Relaxed surfaces of RbNa2BiTe3 (P213)

Miller indices refer to the conventional cell with roughly a = 9.9 Å. A slab's termination, or an adsorbate's site, needn't be the most stable one. Unless it was free, the lattice is the bulk crystal's, which may come from another functional.

A (100) slab (8 Bi, 16 Na, 8 Rb and 24 Te atoms), relaxed in r2SCAN+rVV10:
56
Lattice="9.9439 0 0 0 9.9439 0 0 0 35.5426" pbc="T T F"
Te 5.95 4.586 7.874
Na 3.206 3.375 8.762
Na 7.128 1.902 8.974
Rb 9.181 5.762 9.104
Te 0.312 2.321 9.207
Bi 0.505 9.526 9.994
Te 7.675 8.925 10.323
Te 2.615 5.942 10.514
Bi 5.439 5.241 10.607
Rb 4.228 9.056 10.941
Te 5.027 2.481 11.428
Na 1.808 3.197 12.157
Na 8.238 1.76 12.311
Te 8.913 4.936 12.772
Te 1.143 9.931 12.753
Na 1.864 6.79 13.527
Na 8.187 8.139 13.493
Te 4.976 7.684 14.208
Rb 5.747 4.289 14.455
Bi 4.563 0.508 14.872
Te 7.348 1.136 15.315
Te 2.362 3.945 15.349
Bi 9.5 4.569 15.577
Rb 0.774 0.793 16.156
Te 9.881 7.346 16.244
Na 3.195 6.815 17.057
Na 6.766 8.184 17.061
Te 3.943 0.071 17.664
Te 6 5.043 17.879
Na 6.749 1.843 18.485
Na 3.177 3.212 18.482
Te 0.063 2.374 19.299
Rb 9.17 5.765 19.387
Bi 0.444 9.541 19.966
Te 2.596 6.107 20.228
Te 7.582 8.917 20.194
Bi 5.381 5.48 20.671
Rb 4.197 9.261 21.088
Te 4.968 2.712 21.335
Na 8.08 1.818 22.016
Na 1.756 3.167 22.049
Te 8.801 4.959 22.79
Te 1.031 9.908 22.771
Na 1.706 6.732 23.232
Na 8.136 8.169 23.385
Te 4.916 7.453 24.115
Rb 5.715 4.085 24.602
Bi 4.504 0.269 24.935
Te 7.329 0.97 25.028
Te 2.269 3.953 25.22
Bi 9.439 4.554 25.549
Te 9.632 7.293 26.335
Rb 0.763 0.791 26.439
Na 2.816 6.874 26.569
Na 6.737 8.347 26.78
Te 3.994 9.558 27.669

A (110) slab (8 Bi, 16 Na, 8 Rb and 24 Te atoms), relaxed in r2SCAN+rVV10:
56
Lattice="9.9439 0 0 0 14.0627 0 0 0 29.8525" pbc="T T F"
Te 9.042 12.386 8.13
Rb 5.796 10.796 8.361
Te 7.462 2.851 9.147
Bi 0.269 3.432 9.075
Te 2.502 9.775 9.216
Rb 4.089 2.386 9.38
Bi 9.64 10.046 9.646
Na 1.695 12.895 9.944
Na 7.062 5.876 10.193
Te 0.241 5.909 10.48
Na 8.115 14.027 10.673
Te 4.828 13.185 10.793
Na 3.102 7.221 10.863
Te 1.11 1.768 11.276
Te 6.055 8.688 11.436
Te 4.894 4.621 12.181
Te 9.849 11.425 12.215
Na 8.178 3.333 12.289
Na 3.127 10.593 12.282
Na 1.749 4.494 13.139
Rb 9.195 8.066 13.087
Bi 4.507 0.651 13.196
Na 6.753 11.503 13.159
Bi 5.369 7.039 13.731
Te 7.298 0.726 13.924
Te 2.61 7.834 14.014
Rb 0.741 14.057 14.3
Te 8.887 5.112 14.927
Te 3.915 12.466 14.925
Rb 5.713 3.522 15.553
Te 7.582 9.745 15.839
Te 2.326 2.79 15.929
Bi 0.397 10.539 16.122
Bi 9.479 2.865 16.657
Na 1.781 6.075 16.693
Na 6.721 13.084 16.713
Rb 4.223 9.512 16.766
Na 3.206 0.183 17.564
Te 4.877 6.154 17.637
Na 8.099 6.985 17.57
Te 9.866 12.957 17.672
Te 1.083 8.891 18.416
Te 6.082 1.748 18.576
Na 8.074 10.357 18.989
Te 9.8 4.394 19.06
Na 3.144 3.551 19.18
Te 5.213 11.669 19.372
Na 2.09 11.703 19.66
Na 6.667 4.683 19.908
Bi 4.668 7.532 20.206
Rb 9.061 1.129 20.473
Te 7.473 7.803 20.637
Te 2.49 0.665 20.706
Bi 5.241 0.084 20.777
Rb 0.824 6.782 21.492
Te 4.07 5.192 21.722

A (111) slab (8 Bi, 16 Na, 8 Rb and 24 Te atoms), relaxed in r2SCAN+rVV10 with the first 21 atoms held:
56
Lattice="14.0627 0 0 7.0314 12.1787 0 0 0 27.1772" pbc="T T F"
Bi 0 0 11.799
Te 15.171 5.586 11.854
Te 11.315 8.426 11.854
Te 15.702 10.345 11.854
Na 9.575 1.469 12.104
Na 3.516 3.152 12.104
Na 8.003 7.558 12.104
Te 6.263 1.523 13.006
Te 9.612 4.663 13.006
Te 5.218 5.993 13.006
Rb 12.961 3.423 13.486
Rb 18.68 9.513 13.486
Rb 10.547 11.421 13.486
Na 14.063 8.119 13.691
Te 11.252 0.544 14.815
Te 1.876 2.162 14.815
Te 7.966 9.473 14.815
Na 16.597 5.523 14.971
Na 10.547 7.223 14.971
Na 15.044 11.612 14.971
Rb 7.031 4.06 15.285
Na 0 0 8.403
Te 8.268 1.462 9.127
Te 4.164 4.287 9.127
Te 8.662 6.429 9.127
Rb 14.063 8.119 9.573
Na 15.298 3.343 9.702
Na 9.309 9.438 9.702
Na 17.581 11.577 9.702
Te 2.437 0.438 10.243
Te 12.465 1.892 10.243
Te 6.192 9.849 10.243
Na 7.031 4.06 10.651
Bi 10.911 5.76 10.704
Bi 17.682 6.569 10.704
Bi 13.596 12.028 10.704
Te 13.316 5.712 16.256
Te 16.521 8.676 16.256
Te 12.351 9.97 16.256
Na 0 0 16.542
Bi 4.081 1.744 16.646
Bi 10.512 2.663 16.646
Bi 6.501 7.773 16.646
Te 8.158 1.284 17.555
Te 4.064 4.472 17.555
Te 8.872 6.423 17.555
Bi 14.063 8.119 17.57
Na 15.065 3.275 17.664
Na 9.366 9.674 17.664
Na 17.757 11.409 17.664
Te 2.495 0.505 18.7
Te 12.378 1.909 18.7
Te 6.221 9.765 18.7
Rb 11.466 5.221 19.435
Rb 17.871 7.319 19.435
Rb 12.851 11.817 19.435

A (201) slab (12 Bi, 24 Na, 12 Rb and 36 Te atoms), relaxed in r2SCAN+rVV10 with the first 28 atoms held:
84
Lattice="9.9439 0 0 0 22.2351 0 0 0 28.6204" pbc="T T F"
Na 6.764 9.075 12.397
Bi 0.424 6.481 12.63
Te 7.58 5.759 12.693
Na 3.173 10.313 13.009
Te 9.899 14.989 12.964
Bi 4.548 18.357 13.009
Te 8.902 1.017 13.288
Te 0.045 9.25 13.324
Te 6.014 12.214 13.328
Na 3.18 14.142 13.379
Rb 4.193 5.625 13.547
Te 7.335 18.74 13.624
Na 6.771 15.375 14.003
Rb 0.779 18.137 14.244
Rb 5.751 21.887 14.377
Na 1.799 2.413 14.618
Te 2.363 21.283 14.996
Rb 9.165 12.163 15.074
Na 8.152 3.646 15.241
Te 1.042 5.574 15.292
Te 5.017 8.538 15.297
Te 3.93 16.771 15.332
Na 8.145 7.475 15.612
Bi 9.52 21.667 15.611
Te 4.927 2.799 15.657
Te 2.609 12.029 15.928
Bi 5.396 11.307 15.99
Na 1.792 8.713 16.223
Bi 0.307 19.799 8.197
Na 7.058 0.329 8.404
Te 7.494 19.295 8.414
Te 0.273 0.37 8.693
Te 5.718 3.363 8.746
Rb 5.806 13.881 8.742
Te 9.275 14.86 8.771
Na 3.134 1.551 8.92
Rb 4.131 18.982 8.922
Te 0.019 6.21 8.998
Bi 4.174 10.111 9.083
Na 2.833 5.401 9.385
Te 6.902 10.605 9.419
Na 7.01 6.434 9.631
Rb 0.427 9.479 9.655
Rb 9.076 3.256 10.449
Na 1.737 15.892 10.498
Te 2.648 12.414 10.585
Na 8.166 17.069 10.802
Te 5.031 21.892 10.808
Te 4.024 7.927 10.86
Bi 9.569 12.996 10.886
Te 1.115 19.013 10.857
Te 4.844 16.182 11.169
Na 8.171 20.777 11.279
Bi 5.374 2.484 11.476
Te 2.565 3.085 11.631
Na 1.776 22.082 11.813
Na 6.748 17.941 16.808
Te 7.537 14.703 16.99
Bi 0.402 15.304 17.145
Na 3.199 19.247 17.341
Te 9.816 1.606 17.451
Bi 4.597 4.792 17.734
Na 3.194 0.719 17.818
Te 8.996 9.861 17.761
Te 0.059 18.131 17.813
Te 6.087 21.01 17.764
Te 7.62 5.374 18.036
Na 6.709 1.896 18.123
Rb 4.104 14.532 18.171
Rb 5.399 8.309 18.966
Na 2.038 11.354 18.989
Te 1.93 7.183 19.201
Na 7.805 12.387 19.235
Bi 9.146 7.677 19.537
Te 4.991 11.578 19.623
Na 8.106 16.237 19.7
Rb 9.102 21.041 19.698
Te 4.303 2.928 19.849
Rb 0.834 3.907 19.878
Te 0.746 14.425 19.874
Te 5.245 17.418 19.928
Na 2.086 17.459 20.217
Te 2.522 20.728 20.206
Bi 5.279 20.224 20.423
